Relaxed surfaces of TiNOMg (P4/nmm)

Miller indices refer to the conventional cell with roughly a = 3.0 Å, c = 8.6 Å. A slab's termination, or an adsorbate's site, needn't be the most stable one. Unless it was free, the lattice is the bulk crystal's, which may come from another functional.

A (001) slab (2 Mg, 2 N, 2 O and 2 Ti atoms), relaxed in RPBE with the first 4 atoms held:
8
Lattice="3 0 0 0 3 0 0 0 21.3114" pbc="T T F"
Mg 0.75 0.75 6.136
O 2.25 2.25 6.085
O 0.75 0.75 8.276
Mg 2.25 2.25 8.287
N 2.25 2.25 10.496
Ti 0.75 0.75 10.597
Ti 2.25 2.25 12.56
N 0.75 0.75 12.739

A (001) slab with H added as an adsorbate (1 H, 8 Mg, 8 N, 8 O and 8 Ti atoms), relaxed in RPBE with the first 16 atoms held:
33
Lattice="6 0 0 0 6 0 0 0 21.3114" pbc="T T F"
Mg 0.75 0.75 6.136
Mg 3.75 0.75 6.136
O 2.25 2.25 6.085
O 5.25 2.25 6.085
Mg 0.75 3.75 6.136
Mg 3.75 3.75 6.136
O 2.25 5.25 6.085
O 5.25 5.25 6.085
O 0.75 0.75 8.276
O 3.75 0.75 8.276
Mg 2.25 2.25 8.287
Mg 5.25 2.25 8.287
O 0.75 3.75 8.276
O 3.75 3.75 8.276
Mg 2.25 5.25 8.287
Mg 5.25 5.25 8.287
N 2.25 2.25 10.499
N 5.25 2.25 10.511
N 2.25 5.25 10.511
N 5.25 5.25 10.53
Ti 0.774 0.774 10.598
Ti 3.726 0.774 10.598
Ti 0.774 3.726 10.598
Ti 3.726 3.726 10.598
Ti 5.25 2.25 12.579
Ti 2.25 5.25 12.579
Ti 5.25 5.25 12.555
N 0.74 0.74 12.696
N 3.76 0.74 12.696
N 0.74 3.76 12.696
N 3.76 3.76 12.696
Ti 2.25 2.25 12.795
H 2.25 2.25 14.557

A (001) slab with H added as an adsorbate (1 H, 8 Mg, 8 N, 8 O and 8 Ti atoms), relaxed in RPBE with the first 16 atoms held:
33
Lattice="6 0 0 0 6 0 0 0 21.3114" pbc="T T F"
Mg 0.75 0.75 6.136
Mg 3.75 0.75 6.136
O 2.25 2.25 6.085
O 5.25 2.25 6.085
Mg 0.75 3.75 6.136
Mg 3.75 3.75 6.136
O 2.25 5.25 6.085
O 5.25 5.25 6.085
O 0.75 0.75 8.276
O 3.75 0.75 8.276
Mg 2.25 2.25 8.287
Mg 5.25 2.25 8.287
O 0.75 3.75 8.276
O 3.75 3.75 8.276
Mg 2.25 5.25 8.287
Mg 5.25 5.25 8.287
N 2.25 2.249 10.475
N 5.251 2.249 10.475
N 2.25 5.251 10.475
N 5.251 5.251 10.475
Ti 0.751 0.75 10.601
Ti 3.751 0.75 10.586
Ti 0.751 3.75 10.586
Ti 3.75 3.75 10.57
Ti 2.293 2.29 12.537
Ti 5.212 2.291 12.537
Ti 2.293 5.21 12.537
Ti 5.212 5.209 12.537
N 3.753 0.75 12.756
N 0.752 3.75 12.756
N 3.752 3.75 12.751
N 0.753 0.75 13.005
H 0.749 0.75 14.038
